Relaxed structures from a DFT study of Cr on Si's site in SiGe (F-43m)

They can include metastable forms and reference structures, such as a clean host or a free molecule. Learned potentials proposed many of the starting structures, and made any amorphous part.

A periodic cell (CrGe108Si107, charge -1, net moment 3 μB), relaxed in HSE06:
216
Lattice="-0.0001 0 -16.6403 16.6402 0 0.0001 0 -16.6402 0" pbc="T T T"
Ge 2.776 -13.879 -16.638
Ge 8.326 -13.862 -16.637
Ge 5.546 -11.093 -16.638
Ge 8.329 -8.328 -16.638
Ge 8.322 -2.774 -16.638
Ge 5.552 0.001 -16.628
Ge 2.897 -2.748 -16.519
Si 1.382 -15.269 -15.258
Si 6.94 -15.251 -15.252
Si 12.487 -15.255 -15.257
Si 4.158 -12.484 -15.256
Si 9.714 -12.477 -15.253
Si 15.26 -12.49 -15.258
Si 1.388 -9.705 -15.256
Si 6.935 -9.709 -15.251
Si 12.491 -9.704 -15.257
Si 9.713 -6.937 -15.253
Si 15.27 -6.909 -15.268
Si 12.487 -4.155 -15.261
Si 9.71 -1.386 -15.253
Si 15.267 -1.376 -15.266
Si 4.164 -6.932 -15.25
Si 6.941 -4.163 -15.245
Si 1.43 -4.148 -15.245
Si 4.246 -1.39 -15.168
Ge 8.327 -16.638 -13.862
Ge 0.013 -13.87 -13.867
Ge 5.548 -13.867 -13.865
Ge 11.101 -13.867 -13.869
Ge 2.775 -11.093 -13.868
Ge 8.323 -11.095 -13.865
Ge 13.875 -11.097 -13.873
Ge 0.003 -8.311 -13.875
Ge 5.549 -8.321 -13.865
Ge 11.101 -8.323 -13.868
Ge 2.774 -5.558 -13.851
Ge 8.327 -5.551 -13.865
Ge 13.873 -5.541 -13.872
Ge 0.011 -2.772 -13.877
Ge 11.098 -2.775 -13.869
Ge 2.786 0.001 -13.863
Ge 13.87 -0.007 -13.869
Ge 5.606 -2.776 -13.807
Si 4.162 -15.251 -12.473
Si 9.713 -15.251 -12.48
Si 15.258 -15.256 -12.486
Si 1.389 -12.478 -12.479
Si 6.935 -12.481 -12.478
Si 12.485 -12.479 -12.484
Si 4.162 -9.709 -12.478
Si 9.71 -9.706 -12.48
Si 15.258 -9.704 -12.49
Si 1.392 -6.943 -12.469
Si 6.935 -6.934 -12.478
Si 12.487 -6.932 -12.486
Si 4.168 -4.163 -12.473
Si 9.712 -4.161 -12.479
Si 15.263 -4.155 -12.486
Si 1.392 -1.386 -12.482
Si 12.481 -1.387 -12.48
Si 6.97 -1.383 -12.443
Ge 5.551 -16.638 -11.087
Ge 2.776 -13.862 -11.088
Ge 8.322 -13.868 -11.092
Ge 13.87 -13.867 -11.099
Ge 0.002 -11.091 -11.099
Ge 5.548 -11.095 -11.09
Ge 11.096 -11.095 -11.094
Ge 2.776 -8.328 -11.085
Ge 8.322 -8.321 -11.092
Ge 13.869 -8.323 -11.099
Ge 5.548 -5.551 -11.086
Ge 11.098 -5.55 -11.097
Ge 0.002 -5.548 -11.095
Ge 2.776 -2.774 -11.092
Ge 8.338 -2.778 -11.076
Ge 13.871 -2.775 -11.097
Ge 0.003 0 -11.095
Ge 11.095 0 -11.094
Si 1.387 -15.252 -9.706
Si 6.933 -15.251 -9.701
Si 12.482 -15.251 -9.711
Si 4.161 -12.477 -9.699
Si 9.707 -12.48 -9.706
Si 15.254 -12.477 -9.713
Si 1.387 -9.714 -9.706
Si 6.933 -9.706 -9.703
Si 12.481 -9.706 -9.709
Si 4.161 -6.937 -9.7
Si 9.707 -6.932 -9.706
Si 15.254 -6.937 -9.712
Si 1.387 -4.161 -9.706
Si 6.934 -4.161 -9.701
Si 12.481 -4.161 -9.711
Si 4.16 -1.386 -9.704
Si 9.707 -1.384 -9.706
Si 15.254 -1.386 -9.708
Ge 13.864 -16.638 -8.325
Ge 5.544 -13.867 -8.313
Ge 11.093 -13.868 -8.32
Ge 16.638 -13.862 -8.324
Ge 2.773 -11.091 -8.313
Ge 8.319 -11.095 -8.318
Ge 13.866 -11.095 -8.322
Ge -0.001 -8.328 -8.327
Ge 5.545 -8.323 -8.313
Ge 11.093 -8.321 -8.32
Ge 8.317 -5.55 -8.316
Ge 13.867 -5.551 -8.326
Ge 2.773 -5.548 -8.317
Ge -0.001 -2.774 -8.32
Ge 5.544 -2.775 -8.316
Ge 11.077 -2.778 -8.337
Ge 2.771 0 -8.317
Ge 8.32 0 -8.319
Si 12.445 -1.383 -6.969
Si 4.157 -15.255 -6.926
Si 9.702 -15.251 -6.932
Si 15.253 -15.251 -6.939
Si 1.385 -12.478 -6.933
Si 6.93 -12.479 -6.928
Si 12.48 -12.481 -6.934
Si 4.157 -9.704 -6.922
Si 9.705 -9.706 -6.932
Si 15.253 -9.709 -6.934
Si 1.383 -6.944 -6.943
Si 6.928 -6.932 -6.927
Si 12.479 -6.934 -6.934
Si 4.152 -4.155 -6.926
Si 9.703 -4.161 -6.933
Si 15.247 -4.163 -6.939
Si 1.383 -1.386 -6.93
Si 6.934 -1.387 -6.932
Ge 0.001 -5.558 -5.561
Ge 13.809 -2.776 -5.605
Ge 11.088 -16.638 -5.55
Ge 2.761 -13.87 -5.546
Ge 8.314 -13.867 -5.543
Ge 13.867 -13.866 -5.547
Ge -0.001 -11.093 -5.545
Ge 5.54 -11.097 -5.539
Ge 11.092 -11.095 -5.547
Ge 2.772 -8.311 -5.538
Ge 8.314 -8.323 -5.544
Ge 13.866 -8.321 -5.547
Ge 11.088 -5.551 -5.547
Ge 5.542 -5.541 -5.54
Ge 2.764 -2.772 -5.535
Ge 8.317 -2.775 -5.543
Ge 5.545 -0.007 -5.543
Ge 16.629 0.001 -5.55
Si 1.392 -15.269 -4.154
Si 6.928 -15.255 -4.156
Si 12.474 -15.251 -4.16
Si 4.155 -12.49 -4.154
Si 9.7 -12.477 -4.159
Si 15.257 -12.484 -4.157
Si 1.386 -9.705 -4.156
Si 6.924 -9.704 -4.156
Si 12.48 -9.709 -4.161
Si 9.702 -6.937 -4.159
Si 15.251 -6.932 -4.162
Si 6.928 -4.155 -4.151
Si 12.474 -4.163 -4.167
Si 1.344 -4.149 -4.167
Si 9.705 -1.386 -4.159
Si 15.169 -1.39 -4.244
Si 4.145 -6.909 -4.144
Si 4.148 -1.376 -4.146
Ge 16.518 -2.749 -2.894
Ge -0.001 -13.879 -2.775
Ge 5.547 -13.87 -2.76
Ge 11.089 -13.862 -2.775
Ge 2.771 -11.097 -2.77
Ge 8.315 -11.09 -2.771
Ge 13.869 -11.093 -2.774
Ge 0.002 -8.313 -2.771
Ge 5.539 -8.311 -2.77
Ge 11.086 -8.328 -2.774
Ge 13.852 -5.559 -2.773
Ge 2.76 -5.505 -2.758
Ge 8.319 -5.548 -2.771
Ge 5.537 -2.772 -2.763
Ge 11.093 -2.774 -2.774
Ge 2.754 -0.008 -2.751
Ge 8.319 0 -2.77
Ge 13.863 0.001 -2.784
Si 4.157 -15.268 -1.39
Si 9.707 -15.252 -1.386
Si 15.258 -15.268 -1.381
Si 1.387 -12.491 -1.386
Si 6.935 -12.478 -1.384
Si 12.48 -12.478 -1.388
Si 4.157 -9.705 -1.385
Si 9.707 -9.714 -1.386
Si 15.258 -9.705 -1.387
Si 1.387 -6.919 -1.386
Si 6.945 -6.944 -1.381
Si 12.47 -6.944 -1.391
Si 9.707 -4.161 -1.386
Si 15.245 -4.15 -1.428
Cr 1.387 -1.557 -1.386
Si 6.932 -1.386 -1.381
Si 12.483 -1.386 -1.391
Si 4.17 -4.15 -1.343
Ge 13.868 -13.87 -0.012
Ge 0.004 -11.097 -0.002
Ge 11.1 -11.09 0
Ge 2.773 -8.313 0
Ge 13.876 -8.311 -0.002
Ge 5.563 -5.559 0.001
Ge 0.015 -5.505 -0.014
Ge 11.096 -5.548 0
Ge 13.878 -2.772 -0.009
Ge 0.021 -0.008 -0.021
Ge 11.096 0 -0.002

A periodic cell (CrGe108Si107, net moment 2 μB), relaxed in HSE06:
216
Lattice="-0.0001 0 -16.6403 16.6402 0 0.0001 0 -16.6402 0" pbc="T T T"
Ge 16.596 -16.596 -16.596
Ge 2.817 -2.817 -16.597
Si 6.934 -15.254 -15.254
Si 12.479 -15.254 -15.254
Si 4.16 -12.48 -15.254
Si 9.706 -12.48 -15.253
Si 15.253 -12.479 -15.254
Si 1.386 -9.707 -15.253
Si 6.934 -9.707 -15.253
Si 12.48 -9.707 -15.253
Si 4.16 -6.934 -15.254
Si 9.707 -6.934 -15.253
Si 15.253 -6.934 -15.254
Si 6.934 -4.16 -15.254
Si 12.48 -4.16 -15.254
Si 9.707 -1.387 -15.253
Si 1.386 -15.241 -15.241
Si 1.387 -4.173 -15.241
Si 4.172 -1.387 -15.241
Si 15.241 -1.386 -15.241
Ge -0.001 -13.855 -13.855
Ge 5.546 -13.867 -13.868
Ge 11.093 -13.866 -13.866
Ge 2.774 -11.092 -13.867
Ge 8.32 -11.094 -13.866
Ge 13.866 -11.093 -13.866
Ge -0.001 -8.321 -13.867
Ge 5.547 -8.32 -13.867
Ge 11.094 -8.32 -13.866
Ge 2.773 -5.558 -13.855
Ge 8.32 -5.547 -13.867
Ge 13.867 -5.546 -13.868
Ge 0 -2.773 -13.866
Ge 5.558 -2.773 -13.855
Ge 11.092 -2.774 -13.867
Ge 2.773 0 -13.866
Ge 8.321 0.001 -13.867
Ge 13.855 0.001 -13.855
Si 4.16 -15.254 -12.48
Si 9.707 -15.253 -12.48
Si 15.254 -15.254 -12.479
Si 1.389 -12.473 -12.473
Si 6.933 -12.481 -12.481
Si 12.48 -12.48 -12.48
Si 4.161 -9.707 -12.48
Si 9.707 -9.707 -12.48
Si 15.253 -9.707 -12.48
Si 1.384 -6.941 -12.473
Si 6.933 -6.933 -12.48
Si 12.48 -6.933 -12.481
Si 4.16 -4.16 -12.48
Si 9.707 -4.161 -12.48
Si 15.253 -4.16 -12.48
Si 1.386 -1.387 -12.48
Si 6.941 -1.384 -12.473
Si 12.472 -1.389 -12.473
Ge 2.774 -13.866 -11.093
Ge 8.32 -13.866 -11.094
Ge 13.866 -13.866 -11.093
Ge -0.002 -11.09 -11.09
Ge 5.547 -11.094 -11.094
Ge 11.093 -11.093 -11.093
Ge 2.775 -8.323 -11.09
Ge 8.32 -8.32 -11.094
Ge 13.866 -8.32 -11.094
Ge -0.001 -5.547 -11.093
Ge 5.547 -5.547 -11.094
Ge 11.094 -5.547 -11.094
Ge 2.773 -2.773 -11.093
Ge 8.323 -2.775 -11.09
Ge 13.866 -2.774 -11.093
Ge 0 0 -11.093
Ge 5.547 0.001 -11.093
Ge 11.09 0.001 -11.09
Si 1.386 -15.253 -9.707
Si 6.934 -15.253 -9.707
Si 12.48 -15.253 -9.707
Si 4.161 -12.48 -9.707
Si 9.707 -12.48 -9.707
Si 15.253 -12.48 -9.707
Si 1.386 -9.707 -9.707
Si 6.933 -9.707 -9.707
Si 12.48 -9.707 -9.707
Si 4.161 -6.934 -9.707
Si 9.707 -6.933 -9.707
Si 15.253 -6.934 -9.707
Si 1.386 -4.16 -9.707
Si 6.933 -4.161 -9.707
Si 12.48 -4.161 -9.707
Si 4.16 -1.387 -9.707
Si 9.707 -1.387 -9.707
Si 15.253 -1.387 -9.707
Ge -0.001 -13.866 -8.321
Ge 5.547 -13.866 -8.32
Ge 11.094 -13.866 -8.32
Ge 2.775 -11.09 -8.323
Ge 8.32 -11.093 -8.32
Ge 13.866 -11.094 -8.32
Ge -0.002 -8.323 -8.323
Ge 5.547 -8.32 -8.32
Ge 11.093 -8.32 -8.32
Ge 2.774 -5.547 -8.321
Ge 8.32 -5.547 -8.32
Ge 13.866 -5.547 -8.32
Ge 0 -2.773 -8.321
Ge 5.547 -2.774 -8.321
Ge 11.09 -2.775 -8.323
Ge 2.773 0 -8.321
Ge 8.323 0.001 -8.323
Ge 13.866 0.001 -8.321
Si 4.16 -15.254 -6.934
Si 9.707 -15.253 -6.934
Si 15.254 -15.254 -6.934
Si 1.385 -12.473 -6.941
Si 6.933 -12.48 -6.933
Si 12.481 -12.481 -6.933
Si 4.161 -9.707 -6.934
Si 9.707 -9.707 -6.933
Si 15.253 -9.707 -6.934
Si 1.389 -6.941 -6.941
Si 6.933 -6.933 -6.933
Si 12.48 -6.933 -6.933
Si 4.16 -4.16 -6.934
Si 9.706 -4.161 -6.934
Si 15.253 -4.16 -6.934
Si 1.386 -1.387 -6.934
Si 6.941 -1.389 -6.941
Si 12.473 -1.385 -6.941
Ge 2.774 -13.855 -5.559
Ge -0.001 -5.558 -5.559
Ge 13.855 -2.774 -5.559
Ge 5.558 0.001 -5.559
Ge 8.32 -13.866 -5.547
Ge 13.867 -13.867 -5.546
Ge -0.001 -11.093 -5.547
Ge 5.547 -11.093 -5.547
Ge 11.094 -11.094 -5.547
Ge 2.774 -8.321 -5.547
Ge 8.32 -8.32 -5.547
Ge 13.866 -8.32 -5.547
Ge 5.546 -5.546 -5.546
Ge 11.093 -5.547 -5.547
Ge 2.773 -2.773 -5.547
Ge 8.321 -2.774 -5.547
Ge 0 0 -5.547
Ge 11.093 0.001 -5.547
Si 6.934 -15.254 -4.16
Si 12.48 -15.254 -4.16
Si 1.387 -15.241 -4.173
Si 4.16 -12.479 -4.16
Si 9.707 -12.48 -4.161
Si 15.254 -12.48 -4.16
Si 1.387 -9.707 -4.161
Si 6.934 -9.707 -4.161
Si 12.48 -9.707 -4.161
Si 4.16 -6.934 -4.16
Si 9.707 -6.934 -4.161
Si 15.254 -6.934 -4.16
Si 1.386 -4.173 -4.173
Si 6.934 -4.16 -4.16
Si 12.479 -4.16 -4.16
Si 4.173 -1.386 -4.173
Si 9.707 -1.387 -4.161
Si 15.241 -1.387 -4.173
Ge 2.817 -16.596 -2.817
Ge 0 -13.866 -2.773
Ge 5.558 -13.855 -2.774
Ge 11.093 -13.866 -2.774
Ge 2.773 -11.093 -2.773
Ge 8.323 -11.09 -2.775
Ge 13.866 -11.093 -2.774
Ge 0 -8.321 -2.773
Ge 5.547 -8.321 -2.774
Ge 11.09 -8.323 -2.775
Ge 13.855 -5.558 -2.774
Ge 2.773 -5.547 -2.773
Ge 8.321 -5.547 -2.774
Ge 5.547 -2.773 -2.773
Ge 11.093 -2.773 -2.773
Ge 16.596 -2.817 -2.817
Ge 8.321 0 -2.773
Ge 13.866 0 -2.773
Si 9.707 -15.253 -1.387
Si 4.173 -15.241 -1.387
Si 15.241 -15.241 -1.386
Si 1.387 -12.479 -1.387
Si 6.941 -12.473 -1.385
Si 12.473 -12.473 -1.389
Si 4.16 -9.707 -1.387
Si 9.707 -9.707 -1.387
Si 15.253 -9.707 -1.387
Si 1.386 -6.934 -1.387
Si 6.941 -6.941 -1.389
Si 12.473 -6.941 -1.385
Si 4.172 -4.173 -1.386
Si 9.707 -4.16 -1.387
Si 15.241 -4.173 -1.387
Cr 1.387 -1.387 -1.387
Si 6.934 -1.387 -1.387
Si 12.479 -1.387 -1.387
Ge 2.773 -13.866 0
Ge 8.321 -13.866 0.001
Ge 13.855 -13.855 0.001
Ge 0 -11.093 0
Ge 5.547 -11.092 0.001
Ge 11.09 -11.09 0.001
Ge 2.773 -8.321 0
Ge 8.323 -8.323 0.001
Ge 13.866 -8.321 0.001
Ge 5.558 -5.558 0
Ge 0 -5.547 -0.001
Ge 11.093 -5.547 0.001
Ge 8.321 -2.773 0
Ge 13.866 -2.773 -0.001
Ge 5.547 0 0
Ge 11.093 0 0

A periodic cell (CrGe108Si107, net moment 2 μB), relaxed in HSE06:
216
Lattice="-0.0001 0 -16.6403 16.6402 0 0.0001 0 -16.6402 0" pbc="T T T"
Ge 16.596 -16.597 -16.596
Ge 2.817 -2.817 -16.597
Si 6.934 -15.254 -15.254
Si 12.479 -15.254 -15.254
Si 4.16 -12.48 -15.254
Si 9.707 -12.48 -15.253
Si 15.254 -12.479 -15.254
Si 1.387 -9.707 -15.253
Si 6.934 -9.707 -15.253
Si 12.48 -9.707 -15.253
Si 4.16 -6.934 -15.254
Si 9.707 -6.934 -15.253
Si 15.254 -6.934 -15.254
Si 6.934 -4.16 -15.254
Si 12.48 -4.16 -15.254
Si 9.707 -1.387 -15.253
Si 1.386 -15.241 -15.241
Si 1.387 -4.173 -15.241
Si 4.173 -1.387 -15.241
Si 15.241 -1.386 -15.241
Ge 0 -13.855 -13.855
Ge 5.546 -13.868 -13.868
Ge 11.093 -13.866 -13.866
Ge 2.774 -11.093 -13.866
Ge 8.32 -11.094 -13.866
Ge 13.866 -11.093 -13.866
Ge -0.001 -8.321 -13.866
Ge 5.547 -8.32 -13.866
Ge 11.094 -8.32 -13.866
Ge 2.774 -5.559 -13.855
Ge 8.32 -5.547 -13.866
Ge 13.867 -5.546 -13.868
Ge 0 -2.773 -13.866
Ge 5.558 -2.774 -13.855
Ge 11.093 -2.774 -13.866
Ge 2.773 -0.001 -13.866
Ge 8.321 0 -13.866
Ge 13.855 0 -13.855
Si 4.16 -15.254 -12.48
Si 9.707 -15.253 -12.48
Si 15.254 -15.254 -12.479
Si 1.389 -12.473 -12.473
Si 6.933 -12.481 -12.481
Si 12.48 -12.48 -12.48
Si 4.161 -9.707 -12.48
Si 9.707 -9.707 -12.48
Si 15.253 -9.707 -12.48
Si 1.385 -6.941 -12.473
Si 6.933 -6.933 -12.48
Si 12.481 -6.933 -12.481
Si 4.16 -4.16 -12.479
Si 9.707 -4.161 -12.48
Si 15.254 -4.16 -12.48
Si 1.387 -1.387 -12.48
Si 6.941 -1.385 -12.473
Si 12.473 -1.389 -12.473
Ge 2.774 -13.867 -11.093
Ge 8.32 -13.866 -11.094
Ge 13.866 -13.866 -11.093
Ge -0.002 -11.09 -11.09
Ge 5.547 -11.094 -11.094
Ge 11.093 -11.094 -11.093
Ge 2.775 -8.323 -11.09
Ge 8.32 -8.32 -11.093
Ge 13.866 -8.32 -11.094
Ge -0.001 -5.547 -11.093
Ge 5.547 -5.547 -11.093
Ge 11.094 -5.547 -11.094
Ge 2.773 -2.773 -11.093
Ge 8.323 -2.775 -11.09
Ge 13.866 -2.774 -11.093
Ge 0 0 -11.093
Ge 5.547 0 -11.093
Ge 11.09 0.001 -11.09
Si 1.387 -15.253 -9.707
Si 6.934 -15.253 -9.707
Si 12.48 -15.253 -9.707
Si 4.161 -12.48 -9.707
Si 9.707 -12.48 -9.707
Si 15.253 -12.48 -9.707
Si 1.387 -9.707 -9.707
Si 6.933 -9.707 -9.707
Si 12.48 -9.707 -9.707
Si 4.161 -6.934 -9.707
Si 9.707 -6.934 -9.707
Si 15.253 -6.934 -9.707
Si 1.387 -4.161 -9.707
Si 6.934 -4.161 -9.707
Si 12.48 -4.161 -9.707
Si 4.161 -1.387 -9.707
Si 9.707 -1.387 -9.707
Si 15.253 -1.387 -9.707
Ge -0.001 -13.866 -8.321
Ge 5.547 -13.866 -8.32
Ge 11.094 -13.866 -8.32
Ge 2.775 -11.09 -8.323
Ge 8.32 -11.094 -8.32
Ge 13.866 -11.094 -8.32
Ge -0.001 -8.323 -8.323
Ge 5.547 -8.32 -8.32
Ge 11.093 -8.32 -8.32
Ge 2.774 -5.547 -8.321
Ge 8.32 -5.547 -8.32
Ge 13.866 -5.547 -8.32
Ge 0 -2.773 -8.321
Ge 5.547 -2.774 -8.321
Ge 11.09 -2.775 -8.323
Ge 2.773 0 -8.321
Ge 8.323 0.001 -8.323
Ge 13.866 0 -8.321
Si 4.16 -15.254 -6.934
Si 9.707 -15.253 -6.934
Si 15.254 -15.254 -6.934
Si 1.385 -12.473 -6.941
Si 6.933 -12.48 -6.933
Si 12.481 -12.481 -6.933
Si 4.161 -9.707 -6.934
Si 9.707 -9.707 -6.933
Si 15.253 -9.707 -6.934
Si 1.389 -6.941 -6.941
Si 6.933 -6.933 -6.933
Si 12.48 -6.933 -6.933
Si 4.16 -4.16 -6.934
Si 9.707 -4.161 -6.934
Si 15.254 -4.16 -6.934
Si 1.387 -1.387 -6.934
Si 6.941 -1.389 -6.941
Si 12.473 -1.385 -6.941
Ge 2.774 -13.855 -5.559
Ge 0 -5.559 -5.559
Ge 13.855 -2.774 -5.558
Ge 5.559 0 -5.559
Ge 8.32 -13.866 -5.547
Ge 13.867 -13.868 -5.546
Ge -0.001 -11.093 -5.547
Ge 5.547 -11.093 -5.547
Ge 11.094 -11.094 -5.547
Ge 2.774 -8.321 -5.547
Ge 8.32 -8.32 -5.547
Ge 13.866 -8.32 -5.547
Ge 5.546 -5.546 -5.546
Ge 11.093 -5.547 -5.547
Ge 2.773 -2.773 -5.547
Ge 8.321 -2.774 -5.547
Ge 0.001 -0.001 -5.547
Ge 11.093 0 -5.547
Si 6.934 -15.254 -4.16
Si 12.48 -15.254 -4.16
Si 1.387 -15.241 -4.173
Si 4.16 -12.479 -4.16
Si 9.707 -12.48 -4.161
Si 15.254 -12.48 -4.16
Si 1.387 -9.707 -4.161
Si 6.934 -9.707 -4.161
Si 12.48 -9.707 -4.161
Si 4.16 -6.934 -4.16
Si 9.707 -6.934 -4.161
Si 15.254 -6.934 -4.16
Si 1.386 -4.173 -4.173
Si 6.934 -4.16 -4.16
Si 12.479 -4.16 -4.16
Si 4.173 -1.386 -4.173
Si 9.707 -1.387 -4.161
Si 15.241 -1.387 -4.173
Ge 2.817 -16.596 -2.817
Ge 0 -13.866 -2.773
Ge 5.559 -13.855 -2.774
Ge 11.093 -13.867 -2.774
Ge 2.773 -11.093 -2.773
Ge 8.323 -11.09 -2.775
Ge 13.866 -11.093 -2.774
Ge 0 -8.321 -2.773
Ge 5.547 -8.321 -2.774
Ge 11.09 -8.323 -2.775
Ge 13.855 -5.559 -2.774
Ge 2.773 -5.547 -2.773
Ge 8.321 -5.547 -2.774
Ge 5.547 -2.773 -2.773
Ge 11.093 -2.773 -2.773
Ge 16.597 -2.817 -2.817
Ge 8.321 0 -2.773
Ge 13.866 -0.001 -2.773
Si 9.707 -15.253 -1.387
Si 4.173 -15.241 -1.387
Si 15.241 -15.241 -1.386
Si 1.387 -12.48 -1.387
Si 6.941 -12.473 -1.385
Si 12.473 -12.473 -1.389
Si 4.161 -9.707 -1.387
Si 9.707 -9.707 -1.387
Si 15.253 -9.707 -1.387
Si 1.387 -6.934 -1.387
Si 6.941 -6.941 -1.389
Si 12.473 -6.941 -1.385
Si 4.173 -4.173 -1.386
Si 9.707 -4.161 -1.387
Si 15.241 -4.173 -1.387
Cr 1.387 -1.387 -1.387
Si 6.934 -1.387 -1.387
Si 12.48 -1.387 -1.387
Ge 2.773 -13.866 0
Ge 8.321 -13.866 0.001
Ge 13.855 -13.855 0
Ge 0 -11.093 0
Ge 5.547 -11.093 0.001
Ge 11.09 -11.09 0.002
Ge 2.773 -8.321 0
Ge 8.323 -8.323 0.001
Ge 13.866 -8.321 0.001
Ge 5.559 -5.559 0
Ge 0 -5.547 -0.001
Ge 11.093 -5.547 0.001
Ge 8.321 -2.773 0
Ge 13.866 -2.773 0
Ge 5.547 -0.001 -0.001
Ge 11.093 0 0
